Relaxed structures: amorphous Sn75Al17In8 oxide

A learned potential made each cell by melting and quenching, and DFT then relaxed it at 0 K.

A cell of the glass, with its volume free (Al6In2O64Sn26), relaxed in r2SCAN+rVV10:
98
Lattice="10.7197 0 0 0 10.7197 0 0 0 10.7197" pbc="T T T"
O 9.526 0.096 0.018
O 5.81 1.136 0.089
O 6.624 9.346 0.06
Sn 3.935 7.729 0.239
Sn 10.712 3.527 0.275
Sn 2.093 10.29 0.495
O 3.565 5.759 0.625
Sn 4.667 2.588 0.746
O 7.952 7.364 0.766
O 6.304 3.686 1.006
O 3.045 1.213 1.136
O 0.341 1.862 1.311
Sn 9.257 6.063 1.424
O 1.564 4.084 1.493
O 3.017 8.851 1.675
Al 9.813 0.4 1.843
O 8.339 1.572 1.792
O 9.489 4.108 1.805
Al 7.118 8.929 1.825
O 5.355 7.736 1.924
Al 1.965 2.371 2.025
O 0.784 10.304 2.121
Al 3.015 5.076 2.196
O 8.668 9.756 2.311
O 3.6 3.239 2.402
Sn 7.646 3.305 2.424
O 10.187 7.05 2.804
O 5.834 10.207 2.864
O 7.759 5.36 2.964
O 2.397 6.498 3.028
Sn 4.262 8.952 3.214
O 4.704 5.112 3.315
O 7.31 8 3.431
Sn 6.095 6.455 3.523
O 6.137 2.574 3.604
O 1.65 1.9 3.718
O 10.056 0.72 3.95
In 9.141 8.703 4.043
Sn 1.172 10.532 4.109
O 8.718 3.18 4.242
Sn 0.919 6.766 4.229
Sn 6.132 0.718 4.436
Sn 10.635 2.617 4.416
Sn 4.357 3.414 4.446
O 3.041 9.899 4.404
O 0.106 4.768 4.577
O 0.45 8.717 4.599
O 4.817 7.643 4.656
O 4.255 1.415 4.837
O 2.592 4.176 4.873
Sn 8.769 5.039 4.971
O 6.898 5.746 5.321
O 9.582 6.821 5.36
O 7.72 0.939 5.54
O 5.408 10.088 5.858
O 1.429 0.257 6.144
O 1.861 6.666 6.149
O 8.518 8.905 6.172
O 5.155 3.436 6.322
Sn 3.476 0.285 6.371
O 0.24 2.967 6.384
Sn 1.586 4.638 6.51
Sn 5.114 8.213 6.575
O 8.297 4.137 6.871
Sn 6.367 4.872 7.065
O 3.334 8.984 7.121
Sn 8.107 10.583 7.115
O 2.715 2.151 7.152
O 5.089 6.394 7.298
Sn 9.579 7.467 7.278
O 10.65 5.626 7.53
Al 2.14 7.748 7.635
Sn 0.888 1.581 7.765
O 3.06 4.495 7.821
O 0.524 8.453 7.811
O 9.894 0.427 7.858
O 4.581 0.983 8.046
Al 4.147 2.878 7.998
O 6.219 8.906 8.152
O 8.033 6.282 8.31
Sn 9.387 4.511 8.589
O 7.209 0.64 8.652
O 5.599 4.074 8.713
O 8.864 8.686 8.825
O 0.417 3.25 8.978
O 2.914 7.029 9.097
O 1.401 0.397 9.328
Sn 4.059 5.329 9.35
Sn 10.524 9.767 9.359
Sn 5.476 10.481 9.38
Sn 7.209 7.736 9.628
O 3.664 3.246 9.886
O 8.752 3.241 9.98
O 5.47 6.785 9.978
O 3.828 9.581 10.091
O 10.131 5.483 10.368
In 7.914 1.414 10.458
O 1.009 8.766 10.55

A cell of the glass, with its volume free (Al6In4O67Sn26), relaxed in r2SCAN+rVV10:
103
Lattice="10.8952 0 0 0 10.8952 0 0 0 10.8952" pbc="T T T"
O 9.313 4.04 0.036
O 1.253 7.585 0.011
Sn 0.362 4.611 0.147
O 2.317 4.922 0.156
O 8.003 6.239 0.233
In 8.533 8.271 0.314
Al 4.928 9.439 0.425
O 2.764 0.323 0.538
O 4.004 2.822 0.469
In 7.961 2.715 0.64
O 6.254 8.297 0.73
O 8.092 10.314 0.665
O 6.134 4.199 1.126
Sn 6.126 6.348 1.109
O 0.872 2.786 1.172
O 6.511 1.621 1.718
O 4.011 6.928 1.698
O 9.301 1.565 1.844
O 1.151 9.637 1.926
O 0.057 5.358 1.967
O 4.568 9.956 2.094
Sn 5.056 2.978 2.395
O 9.147 7.79 2.385
Sn 7.884 0.231 2.511
Sn 2.667 10.788 2.481
Sn 9.193 5.796 2.675
Sn 10.721 2.53 2.9
O 7.097 6.069 2.935
O 3.669 1.666 3.129
O 9.046 3.802 3.158
Al 3.544 6.36 3.271
O 7.091 9.369 3.341
O 4.217 4.733 3.405
O 9.479 10.423 3.543
O 1.175 0.961 3.655
O 1.315 3.579 3.93
Sn 5.16 9.135 3.864
O 6.245 3.468 4.008
O 2.087 6.872 4.14
O 3.133 9.626 4.106
O 4.882 7.183 4.161
O 7.244 1.096 4.273
Sn 8.867 8.6 4.252
O 9.992 6.291 4.512
Sn 6.045 5.416 4.577
Sn 2.459 2.136 4.726
O 9.919 2.023 4.829
Sn 8.043 2.926 4.801
In 0.997 5.325 5.026
O 10.761 8.941 5.003
Sn 1.781 8.646 5.207
Sn 10.364 0.105 5.396
O 7.84 4.791 5.516
O 7.899 7.507 5.695
O 5.574 9.757 5.671
O 4.112 2.168 5.834
O 1.455 10.604 6.015
Sn 6.919 0.238 6.082
O 8.638 10.122 6.052
O 2.729 4.863 6.263
O 10.59 4.44 6.394
O 5.549 5.793 6.444
Sn 9.218 6.003 6.45
O 2.954 8.067 6.632
O 7.478 2.144 6.653
O 1.638 2.346 6.734
O 10.862 7.115 7.042
Sn 3.795 6.283 7.25
O 10.506 0.954 7.409
Sn 3.412 3.172 7.377
In 6.822 7.754 7.577
Sn 10.695 2.959 7.737
O 6.282 0.028 7.95
Sn 1.591 0.284 7.956
O 3.569 10.455 8.034
O 8.191 6.259 8.164
O 4.884 7.774 8.174
O 8.954 3.695 8.268
Al 7.368 2.773 8.37
O 3.97 4.613 8.539
Al 3.336 8.722 8.458
O 5.477 2.396 8.622
O 1.503 9.231 8.702
Al 4.755 0.685 8.767
O 2.503 6.875 8.766
O 3.111 1.764 8.876
Sn 0.386 7.457 8.954
O 7.698 8.82 9.164
O 0.933 3.319 9.38
O 7.005 4.156 9.52
Al 8.591 5.153 9.606
O 10.372 5.814 9.628
O 7.953 1.626 9.657
Sn 7.36 10.66 9.697
O 0.844 0.601 9.85
Sn 5.106 3.96 10.089
O 10.202 8.901 10.084
O 5.407 10.812 10.293
O 4.96 5.958 10.401
O 3.626 8.718 10.356
Sn 2.133 2.079 10.672
Sn 3.069 6.73 10.785
Sn 1.076 9.666 10.858

A cell of the glass, with its volume free (Al6In2O64Sn26), relaxed in r2SCAN+rVV10:
98
Lattice="10.7658 0 0 0 10.7658 0 0 0 10.7658" pbc="T T T"
O 6.94 7.798 0.002
Sn 4.43 5.996 0.297
O 8.695 0.117 0.36
O 5.962 4.784 0.455
Al 8.539 6.918 0.517
O 2.63 7.089 0.518
O 4.305 2.525 0.631
O 10.423 7.045 0.642
Al 7.389 9.509 0.641
Sn 2.428 3.481 0.833
O 8.575 5.131 0.889
Sn 10.451 9.927 0.879
O 3.177 0.021 1.12
O 7.208 2.713 1.462
O 8.6 8.494 1.626
O 1.336 9.033 1.608
O 9.876 2.576 1.668
Sn 3.467 8.738 1.698
O 6.772 10.665 1.842
O 3.726 4.797 1.858
O 4.933 7.266 1.88
Sn 5.421 3.39 2.092
Sn 8.47 1.261 2.178
Sn 0.925 7.11 2.224
O 1.902 2.488 2.41
Sn 9.759 4.403 2.371
O 0.773 5.171 2.574
O 9.959 10.667 2.709
Sn 2.962 0.925 2.879
O 8.692 6.142 3.239
O 2.672 7.37 3.2
O 4.831 1.728 3.28
O 6.071 4.947 3.256
O 4.048 9.912 3.311
Sn 4.23 6.063 3.571
Sn 5.909 10.663 3.594
Sn 8.544 8.116 3.737
O 10.599 8.169 3.667
O 6.609 8.688 3.832
O 1.521 0.217 4.063
O 7.523 1.156 4.074
O 9.102 3.707 4.183
O 3.614 4.305 4.323
Al 10.765 9.903 4.259
Sn 7.629 5.102 4.661
O 9.022 9.725 4.977
O 4.666 6.904 5.296
O 10.207 1.453 5.44
O 7.671 7.056 5.488
O 5.829 10.273 5.572
O 1.418 3.006 5.729
O 6.242 4.287 5.806
Sn 8.364 0.711 5.911
Sn 5.95 8.217 5.858
Sn 1.374 0.97 5.988
O 3.399 1.295 6.008
O 0.71 9.791 6.017
Sn 10.164 3.47 6.101
Sn 3.33 3.718 6.116
O 9.189 5.244 6.23
O 8.438 2.625 6.78
Sn 4.754 0.331 7.115
O 2.601 5.215 7.124
O 6.578 1.183 7.244
Sn 6.608 3.318 7.451
O 4.716 9.124 7.505
Sn 8.443 6.526 7.601
O 4.522 3.134 7.664
O 10.115 7.728 7.693
O 6.884 7.825 7.708
O 8.911 10.634 7.698
Sn 10.74 9.668 7.891
O 0.845 0.828 7.991
O 0.147 3.784 8.016
O 7.359 4.872 8.508
Sn 1.711 4.835 8.802
O 1.932 9.307 8.875
O 4.254 0.805 8.981
O 1.37 6.763 9.103
In 7.741 0.854 9.193
O 4.355 6.898 9.227
Sn 5.675 8.454 9.228
O 6.235 2.633 9.438
Al 4.323 2.634 9.521
O 8.966 6.508 9.546
In 0.129 2.282 9.577
Al 10.522 7.332 9.566
Al 2.754 7.841 9.574
O 8.848 2.537 9.687
O 2.432 2.25 9.76
O 10.213 9.08 9.824
O 3.443 4.491 9.937
O 6.581 10.104 9.875
Sn 2.587 0.162 9.956
Sn 7.573 3.922 10.406
O 3.966 9.067 10.37
O 0.816 4.152 10.571
O 0.715 0.601 10.718

A cell of the glass, with its volume free (Al5In3O64Sn26), relaxed in r2SCAN+rVV10:
98
Lattice="10.7024 0 0 0 10.7024 0 0 0 10.7024" pbc="T T T"
O 6.454 3.355 0.05
Al 8.427 8.515 0.038
O 9.504 9.917 0.291
Sn 3.231 0.801 0.379
O 6.667 8.505 0.37
O 9.213 4.372 0.802
O 2.445 2.604 0.86
Sn 10.539 5.934 0.966
Al 6.657 1.939 1.133
O 8.364 1.356 1.341
O 4.126 4.783 1.427
O 1.219 7.254 1.449
O 5.216 0.931 1.469
O 6.9 5.873 1.464
Sn 10.025 2.714 1.62
Sn 3.059 6.591 1.605
O 4.534 7.906 1.662
O 8.523 8.568 1.988
O 3.036 10.41 2.019
O 0.156 1.009 2.205
O 0.708 4.244 2.234
Sn 9.287 10.437 2.313
Sn 6.644 7.858 2.503
O 6.795 2.839 2.641
Sn 2.788 3.66 2.651
Sn 5.859 4.648 2.727
O 9.667 6.26 2.825
Al 4.68 10.546 2.795
O 6.041 9.586 3.184
O 2.696 5.604 3.367
In 1.687 0.289 3.54
O 9.324 3.256 3.452
O 0.009 9.474 3.491
O 4.513 3.541 3.774
O 5.762 6.449 3.755
O 2.025 2.346 3.856
Sn 10.392 4.838 4.058
O 8.76 0.564 4.191
Sn 9.95 7.8 4.184
O 7.949 7.72 4.323
O 3.821 0.068 4.354
Sn 7.804 2.409 4.422
O 3.041 8.026 4.571
O 6.836 4.28 4.68
O 0.659 6.513 4.828
Sn 2.597 6.255 5.34
Sn 7.147 6.212 5.361
O 0.954 0.62 5.523
O 0.394 3.904 5.583
O 9.034 5.433 5.602
Sn 4.077 9.286 5.604
O 6.322 1.907 5.669
Sn 4.987 3.577 5.824
O 3.098 4.421 5.923
In 1.82 2.541 6.05
O 5.86 8.642 5.957
Sn 9.876 10.668 5.961
O 9.981 8.648 6.065
O 3.784 1.997 6.359
O 8.833 2.543 6.371
O 5.568 5.518 6.514
O 8.084 10.634 6.762
Sn 9.844 4.253 7.199
O 3.009 6.943 7.183
O 7.553 7.061 7.251
O 3.273 10.072 7.264
Sn 7.338 1.744 7.548
Sn 6.942 9.144 7.548
O 0.225 5.901 7.764
O 5.693 3.002 7.917
O 0.674 3.112 7.914
Al 5.996 6.373 7.979
In 9.822 7.632 7.957
O 10.695 10.575 7.978
O 5.99 0.191 8.082
Sn 4.251 1.132 8.064
O 8.37 4.507 8.539
O 5.505 7.985 8.538
O 2.356 1.365 8.711
Sn 1.837 9.909 8.704
Sn 2.079 6.243 8.78
O 1.053 8.086 8.874
O 8.413 8.865 8.924
O 3.322 4.293 9.056
O 8.295 1.469 9.236
O 5.885 5.404 9.419
Al 5.053 3.709 9.539
Sn 1.702 3.186 9.64
Sn 10.015 0.634 9.727
O 4.497 1.963 9.897
O 3.781 9.941 9.861
O 3.346 6.947 10.241
O 1.132 5.127 10.257
O 10.674 2.402 10.427
Sn 7.685 5.008 10.38
Sn 4.824 8.312 10.372
O 9.083 6.814 10.476
O 1.28 10.673 10.465

A cell of the glass, with its volume free (Al7In3O67Sn26), relaxed in r2SCAN+rVV10:
103
Lattice="10.8201 0 0 0 10.8201 0 0 0 10.8201" pbc="T T T"
O 2.829 1.49 0.021
Sn 9.646 2.866 0.085
O 0.927 3.273 0.176
Sn 7.148 5.579 0.179
O 3.149 8.079 0.218
Al 4.484 1.115 0.275
Sn 7.276 10.303 0.395
In 0.858 5.589 0.472
Al 4.143 6.636 0.542
O 0.33 8.008 0.582
O 7.906 3.706 0.84
O 9.235 9.815 0.958
O 2.854 5.584 1.176
O 1.167 10.502 1.242
Sn 9.108 7.754 1.443
O 5.288 4.475 1.532
Sn 6.362 2.731 1.75
In 1.541 1.81 1.81
Sn 2.05 8.806 1.789
O 7.036 8.913 1.769
O 10.177 1.974 1.86
O 7.452 1.022 2.001
O 10.245 5.947 1.977
O 7.602 6.233 1.973
O 5.037 7.023 2.004
O 4.661 1.541 2.069
Al 3.684 4.62 2.369
O 3.791 9.631 2.504
O 2.396 3.56 2.937
Sn 5.516 8.672 3.032
Sn 9.106 0.882 3.185
O 1.466 7.717 3.289
Sn 6.298 5.728 3.43
O 9.212 7.932 3.43
O 2.137 0.822 3.525
O 6.377 3.554 3.553
Sn 4.033 0.483 3.722
O 4.324 5.322 3.869
Sn 9.842 5.963 3.931
O 10.629 10.785 4.131
O 5.679 10.324 4.214
O 8.178 10.331 4.335
O 8.067 5.237 4.422
O 0.034 4.338 4.531
O 6.251 7.487 4.463
Al 1.854 3.814 4.611
O 8.756 2.259 4.675
Sn 9.799 9.096 5.024
O 3.687 8.132 5.05
O 1.141 2.382 5.328
Sn 1.823 7.596 5.283
Sn 7.176 3.455 5.351
O 10.624 7.155 5.363
O 2.253 5.392 5.493
O 3.548 3.305 5.627
Al 4.132 4.973 5.586
O 3.504 0.461 5.687
Sn 1.412 0.493 5.817
O 6.016 1.784 5.751
O 5.911 4.917 5.944
O 0.921 9.403 5.914
Sn 7.05 10.799 5.904
Sn 10.195 2.958 6.002
In 5.16 7.97 6.414
O 8.449 9.158 6.524
O 8.575 3.929 6.718
O 10.428 1.152 6.963
Sn 4.161 1.949 6.999
O 5.804 9.815 7.012
O 4.017 5.82 7.242
O 1.794 7.263 7.294
O 7.831 0.977 7.542
O 0.258 4.191 7.553
O 6.648 7.087 7.628
O 2.302 1.215 7.676
Sn 2 5.27 7.698
O 5.577 3.325 7.966
O 9.564 6.772 7.981
Sn 5.758 5.361 8.115
Sn 9.32 4.885 8.408
Sn 8.292 8.224 8.373
O 4.218 8.588 8.444
Al 9.413 0.807 8.455
O 5.053 0.904 8.543
O 2.835 3.632 8.523
Al 5.345 9.924 8.814
O 9.001 2.799 8.947
O 9.575 9.82 8.9
Sn 6.818 2.085 8.961
Sn 2.425 8.092 9.053
O 7.388 4.794 9.151
O 1.542 9.778 9.241
Sn 1.722 2.177 9.339
O 6.967 9.36 9.377
O 1.89 6.166 9.529
O 10.764 1.167 9.788
O 5.315 6.061 10.12
O 8.107 1.003 10.169
O 9.896 4.883 10.332
O 8.282 7.235 10.468
Sn 0.021 9.928 10.482
O 5.72 2.327 10.671
O 5.246 10.419 10.721

A cell of the glass, with its volume free (Al5In3O64Sn26), relaxed in r2SCAN+rVV10:
98
Lattice="10.6838 0 0 0 10.6838 0 0 0 10.6838" pbc="T T T"
Sn 1.091 3.22 0.113
O 3.135 3.309 0.102
Sn 3.698 1.293 0.173
Sn 0.344 6.9 0.201
O 3.393 10.027 0.308
O 7.374 2.551 0.353
O 1.515 5.199 0.559
O 2.106 7.852 0.621
O 9.462 0.647 0.72
Sn 8.238 9.613 0.934
O 9.937 3.523 1.013
O 1.524 1.504 1.057
O 4.699 5.401 1.223
O 7.915 5.371 1.194
O 5.119 8.226 1.187
Sn 6.376 6.645 1.391
O 4.705 1.581 1.786
Sn 8.335 1.926 1.948
O 10.241 6.628 2.031
Sn 3.428 8.737 1.982
O 7.622 8.08 2.146
Sn 0.324 0.34 2.251
O 9.825 9.378 2.288
O 7.397 0.208 2.365
O 1.876 9.794 2.622
In 9.712 4.703 2.854
Al 4.163 5.536 2.922
O 2.978 6.836 3.047
O 7.873 3.486 3.121
O 9.941 1.858 3.208
Al 4.326 2.273 3.275
O 5.759 6.185 3.41
Sn 9.185 7.836 3.372
O 3.786 3.953 3.521
O 4.305 9.932 3.513
O 2.789 1.744 4.015
O 0.929 4.845 4.032
In 6.243 10.532 4.019
O 5.785 1.955 4.247
O 8.725 5.969 4.291
O 0.493 0.061 4.373
Sn 2.479 10.45 4.485
Al 7.055 3.092 4.627
O 10.675 7.721 4.721
Sn 1.819 6.76 4.76
O 7.572 8.222 4.89
Sn 2.259 3.55 4.971
O 2.784 8.517 5.084
O 8.287 0.017 5.167
Sn 6.56 6.43 5.236
Sn 9.885 1.273 5.335
O 3.118 5.403 5.623
O 8.445 2.682 5.666
O 6.493 4.416 5.661
O 0.757 2.522 5.93
O 5.769 10.061 6.024
Sn 9.71 6.482 6.106
O 2.906 0.095 6.443
O 5.02 7.14 6.366
O 0.885 6.132 6.628
Sn 7.665 9.488 6.647
O 3.151 2.839 6.665
Sn 4.143 9.099 6.687
O 7.834 6.266 6.795
O 10.625 0.359 7.052
O 9.72 4.637 7.089
Sn 7.861 3.862 7.288
O 9.366 8.288 7.26
O 6.452 2.306 7.497
Sn 3.587 6.13 7.515
O 2.708 7.979 7.521
Sn 1.601 1.411 7.562
Sn 4.561 2.692 8.059
Al 0.476 4.864 8.14
O 6.745 8.471 8.078
O 8.401 10.649 8.236
O 4.59 4.625 8.559
Sn 10.258 9.575 8.588
O 2.116 5.319 8.676
O 4.448 9.515 8.698
O 0.714 3.114 8.819
In 8.096 6.992 8.82
O 3.059 1.565 8.886
O 8.684 2.728 8.859
O 7.306 4.977 8.932
O 0.749 7.866 9.146
O 1.318 10.405 9.081
Sn 7.263 1.3 9.314
O 4.014 7.009 9.491
Sn 2.627 8.761 9.48
O 9.958 5.607 9.568
Al 5.818 8.79 9.623
O 5.332 1.736 9.68
O 9.292 8.556 10.207
Sn 3.439 5.258 10.331
O 6.752 7.411 10.29
Sn 8.449 4.183 10.363
O 6.769 10.205 10.353
